Relaxed surfaces of MgIn2S4 (Fd-3m)

Miller indices refer to the conventional cell with roughly a = 10.8 Å. A slab's termination, or an adsorbate's site, needn't be the most stable one. Unless it was free, the lattice is the bulk crystal's, which may come from another functional.

A (310) slab (20 In, 10 Mg and 40 S atoms), relaxed in RPBE with the first 24 atoms held:
70
Lattice="11.0007 0 0 0 17.3937 0 0 0 23.1386" pbc="T T F"
S 0.08 2.66 9.932
S 5.42 11.357 9.932
S 8.331 5.32 10.649
S 8.17 14.017 10.649
In 0 5.218 10.7
In 5.5 13.915 10.7
S 2.67 5.116 10.751
S 2.831 13.813 10.751
S 10.92 7.776 11.468
S 5.581 16.473 11.468
Mg 6.875 3.479 11.569
In 8.251 7.827 11.569
Mg 9.626 12.176 11.569
In 8.251 16.524 11.569
S 5.581 7.878 11.671
S 10.92 16.575 11.671
In 0 1.739 12.439
S 2.67 1.841 12.388
In 5.5 10.436 12.439
S 2.831 10.538 12.388
S 8.331 1.638 12.49
S 8.17 10.334 12.49
S 0.08 4.298 13.207
S 5.42 12.994 13.207
S 7.817 11.605 6.744
S 8.074 3.982 6.866
S 10.537 14.707 7.657
S 5.802 7.422 7.773
In 9.753 12.322 7.888
In 8.061 6.083 8.123
Mg 6.739 9.777 8.091
S 5.715 15.072 8.097
S 10.968 6.045 8.19
In 8.186 15.267 8.279
Mg 9.117 2.554 8.418
S 2.628 9.056 8.604
S 2.764 0.188 8.686
S 8.132 0.263 9.048
In 0.23 8.372 9.016
In 5.324 0.088 9.13
S 8.668 8.606 9.052
S 5.363 2.614 9.564
Mg 4.181 7.179 9.595
S 0.08 11.303 9.712
Mg 1.362 15.811 9.755
In 2.792 11.199 9.936
In 2.839 2.474 9.957
In 2.839 4.483 13.182
In 2.792 13.152 13.203
Mg 1.362 8.54 13.384
S 0.08 13.048 13.427
Mg 4.181 17.172 13.544
S 5.363 4.343 13.575
In 5.324 6.869 14.009
S 8.132 6.695 14.091
S 8.668 15.745 14.087
In 0.23 15.979 14.123
S 2.764 6.77 14.453
S 2.628 15.295 14.534
Mg 9.117 4.404 14.721
S 10.968 0.912 14.949
In 8.186 9.085 14.86
In 8.061 0.875 15.016
S 5.715 9.28 15.042
Mg 6.739 14.574 15.048
In 9.753 12.029 15.25
S 5.802 16.929 15.365
S 10.537 9.644 15.482
S 8.074 2.975 16.272
S 7.817 12.746 16.395

A (310) slab (20 In, 10 Mg and 40 S atoms), relaxed in RPBE with the first 45 atoms held:
70
Lattice="11.0007 0 0 0 17.3937 0 0 0 23.1386" pbc="T T F"
S 7.817 11.605 5.494
S 8.074 3.982 5.616
S 10.537 14.707 6.407
S 5.802 7.422 6.523
In 9.753 12.322 6.638
Mg 6.739 9.777 6.841
S 5.715 15.072 6.847
S 10.968 6.045 6.94
In 8.061 6.083 6.873
In 8.186 15.267 7.029
Mg 9.117 2.554 7.168
S 2.764 0.188 7.436
S 2.628 9.056 7.354
S 8.132 0.263 7.798
In 0.23 8.372 7.766
S 8.668 8.606 7.802
In 5.324 0.088 7.88
S 5.363 2.614 8.314
Mg 4.181 7.179 8.345
S 0.08 11.303 8.462
Mg 1.362 15.811 8.505
In 2.839 2.474 8.707
S 0.08 2.66 8.682
In 2.792 11.199 8.686
S 5.42 11.357 8.682
In 0 5.218 9.45
S 8.331 5.32 9.399
In 5.5 13.915 9.45
S 8.17 14.017 9.399
S 2.67 5.116 9.501
S 2.831 13.813 9.501
S 10.92 7.776 10.218
S 5.581 16.473 10.218
Mg 6.875 3.479 10.319
In 8.251 7.827 10.319
Mg 9.626 12.176 10.319
In 8.251 16.524 10.319
S 5.581 7.878 10.421
S 10.92 16.575 10.421
S 2.67 1.841 11.138
S 2.831 10.538 11.138
S 8.331 1.638 11.24
In 0 1.739 11.189
S 8.17 10.334 11.24
In 5.5 10.436 11.189
In 2.854 4.486 11.933
S 0.132 4.286 11.99
S 5.381 13.013 12.034
In 2.778 13.169 11.964
Mg 1.385 8.538 12.119
S 0.077 13.047 12.182
S 5.371 4.345 12.327
Mg 4.178 17.18 12.297
S 8.146 6.696 12.837
In 5.334 6.872 12.762
S 8.657 15.738 12.827
In 0.214 15.984 12.877
S 2.777 6.776 13.204
S 2.611 15.32 13.287
Mg 9.153 4.413 13.483
In 8.192 9.084 13.612
S 10.944 0.915 13.706
In 8.062 0.89 13.768
S 5.724 9.277 13.796
Mg 6.73 14.589 13.82
In 9.75 12.041 14.019
S 5.803 16.952 14.121
S 10.533 9.657 14.244
S 8.069 2.998 15.017
S 7.83 12.777 15.174

A (310) slab with H added as an adsorbate (1 H, 20 In, 10 Mg and 40 S atoms), relaxed in RPBE with the first 45 atoms held:
71
Lattice="11.0007 0 0 0 17.3937 0 0 0 23.1386" pbc="T T F"
S 7.817 11.605 5.494
S 8.074 3.982 5.616
S 10.537 14.707 6.407
S 5.802 7.422 6.523
In 9.753 12.322 6.638
Mg 6.739 9.777 6.841
S 5.715 15.072 6.847
S 10.968 6.045 6.94
In 8.061 6.083 6.873
In 8.186 15.267 7.029
Mg 9.117 2.554 7.168
S 2.764 0.188 7.436
S 2.628 9.056 7.354
S 8.132 0.263 7.798
In 0.23 8.372 7.766
S 8.668 8.606 7.802
In 5.324 0.088 7.88
S 5.363 2.614 8.314
Mg 4.181 7.179 8.345
S 0.08 11.303 8.462
Mg 1.362 15.811 8.505
In 2.839 2.474 8.707
S 0.08 2.66 8.682
In 2.792 11.199 8.686
S 5.42 11.357 8.682
In 0 5.218 9.45
S 8.331 5.32 9.399
In 5.5 13.915 9.45
S 8.17 14.017 9.399
S 2.67 5.116 9.501
S 2.831 13.813 9.501
S 10.92 7.776 10.218
S 5.581 16.473 10.218
Mg 6.875 3.479 10.319
In 8.251 7.827 10.319
Mg 9.626 12.176 10.319
In 8.251 16.524 10.319
S 5.581 7.878 10.421
S 10.92 16.575 10.421
S 2.67 1.841 11.138
S 2.831 10.538 11.138
S 8.331 1.638 11.24
In 0 1.739 11.189
S 8.17 10.334 11.24
In 5.5 10.436 11.189
Mg 1.922 8.242 11.585
In 2.972 4.41 11.902
S 0.149 4.253 12.008
S 5.391 13.053 12.043
In 2.778 13.251 12.053
Mg 4.18 17.255 12.244
S 5.501 4.312 12.339
S 10.985 13.052 12.431
S 8.526 15.603 12.71
In 5.406 6.884 12.76
In 0.137 15.792 12.826
S 8.139 6.84 12.938
S 2.862 6.649 13.198
S 2.619 15.503 13.272
Mg 9.168 4.632 13.355
In 8.132 0.699 13.652
S 5.585 9.336 13.742
In 8.065 9.286 13.714
S 10.772 0.756 13.763
Mg 6.52 14.76 13.864
S 5.774 17.2 14.154
In 9.396 12.37 14.355
H 6.944 3.451 14.721
S 9.997 10.035 14.941
S 8.218 3.078 15.004
S 7.592 13.361 15.539

A (310) slab with H added as an adsorbate (1 H, 20 In, 10 Mg and 40 S atoms), relaxed in RPBE with the first 45 atoms held:
71
Lattice="11.0007 0 0 0 17.3937 0 0 0 23.1386" pbc="T T F"
S 7.817 11.605 5.494
S 8.074 3.982 5.616
S 10.537 14.707 6.407
S 5.802 7.422 6.523
In 9.753 12.322 6.638
Mg 6.739 9.777 6.841
S 5.715 15.072 6.847
S 10.968 6.045 6.94
In 8.061 6.083 6.873
In 8.186 15.267 7.029
Mg 9.117 2.554 7.168
S 2.764 0.188 7.436
S 2.628 9.056 7.354
S 8.132 0.263 7.798
In 0.23 8.372 7.766
S 8.668 8.606 7.802
In 5.324 0.088 7.88
S 5.363 2.614 8.314
Mg 4.181 7.179 8.345
S 0.08 11.303 8.462
Mg 1.362 15.811 8.505
In 2.839 2.474 8.707
S 0.08 2.66 8.682
In 2.792 11.199 8.686
S 5.42 11.357 8.682
In 0 5.218 9.45
S 8.331 5.32 9.399
In 5.5 13.915 9.45
S 8.17 14.017 9.399
S 2.67 5.116 9.501
S 2.831 13.813 9.501
S 10.92 7.776 10.218
S 5.581 16.473 10.218
Mg 6.875 3.479 10.319
In 8.251 7.827 10.319
Mg 9.626 12.176 10.319
In 8.251 16.524 10.319
S 5.581 7.878 10.421
S 10.92 16.575 10.421
S 2.67 1.841 11.138
S 2.831 10.538 11.138
S 8.331 1.638 11.24
In 0 1.739 11.189
S 8.17 10.334 11.24
In 5.5 10.436 11.189
In 2.837 4.342 11.899
S 0.151 4.3 12.014
In 2.795 13.169 11.963
S 5.398 12.999 12.052
S 0.089 13.058 12.146
Mg 1.105 8.869 12.151
Mg 4.202 17.104 12.313
S 5.33 4.376 12.431
In 5.59 6.855 12.762
S 8.254 6.698 12.862
S 8.687 15.742 12.878
In 0.24 16.014 12.882
S 2.708 7.015 12.995
S 2.615 15.312 13.318
Mg 9.139 4.314 13.468
In 8.227 9.134 13.645
S 10.971 0.95 13.699
In 8.06 0.848 13.777
Mg 6.75 14.548 13.83
S 5.73 9.181 13.852
In 9.789 12.096 13.999
S 5.81 16.904 14.144
S 10.644 9.694 14.197
H 2.473 6.877 14.322
S 8.038 2.955 15.033
S 7.819 12.678 15.161

A (310) slab (20 In, 10 Mg and 40 S atoms), relaxed in RPBE with the first 45 atoms held:
70
Lattice="11.0007 0 0 0 17.3937 0 0 0 23.1386" pbc="T T F"
S 7.817 11.605 5.494
S 8.074 3.982 5.616
S 10.537 14.707 6.407
S 5.802 7.422 6.523
In 9.753 12.322 6.638
Mg 6.739 9.777 6.841
S 5.715 15.072 6.847
S 10.968 6.045 6.94
In 8.061 6.083 6.873
In 8.186 15.267 7.029
Mg 9.117 2.554 7.168
S 2.764 0.188 7.436
S 2.628 9.056 7.354
S 8.132 0.263 7.798
In 0.23 8.372 7.766
S 8.668 8.606 7.802
In 5.324 0.088 7.88
S 5.363 2.614 8.314
Mg 4.181 7.179 8.345
S 0.08 11.303 8.462
Mg 1.362 15.811 8.505
In 2.839 2.474 8.707
S 0.08 2.66 8.682
In 2.792 11.199 8.686
S 5.42 11.357 8.682
In 0 5.218 9.45
S 8.331 5.32 9.399
In 5.5 13.915 9.45
S 8.17 14.017 9.399
S 2.67 5.116 9.501
S 2.831 13.813 9.501
S 10.92 7.776 10.218
S 5.581 16.473 10.218
Mg 6.875 3.479 10.319
In 8.251 7.827 10.319
Mg 9.626 12.176 10.319
In 8.251 16.524 10.319
S 5.581 7.878 10.421
S 10.92 16.575 10.421
S 2.67 1.841 11.138
S 2.831 10.538 11.138
S 8.331 1.638 11.24
In 0 1.739 11.189
S 8.17 10.334 11.24
In 5.5 10.436 11.189
Mg 1.813 8.292 11.711
In 2.913 4.429 11.919
S 0.147 4.292 11.981
S 5.34 13.036 12.034
In 2.738 13.235 11.992
S 5.432 4.308 12.31
S 0.015 13.036 12.321
Mg 4.164 17.231 12.271
In 5.413 6.838 12.754
S 8.585 15.751 12.789
S 8.168 6.793 12.869
In 0.153 15.936 12.868
S 2.855 6.692 13.21
S 2.595 15.384 13.285
Mg 9.177 4.486 13.479
S 10.912 0.884 13.704
In 8.09 9.198 13.7
S 5.615 9.305 13.742
In 8.066 0.961 13.764
Mg 6.605 14.767 13.848
S 5.754 17.123 14.126
In 9.528 12.252 14.248
S 10.138 9.919 14.775
S 8.1 3.073 15.013
S 7.662 13.163 15.373
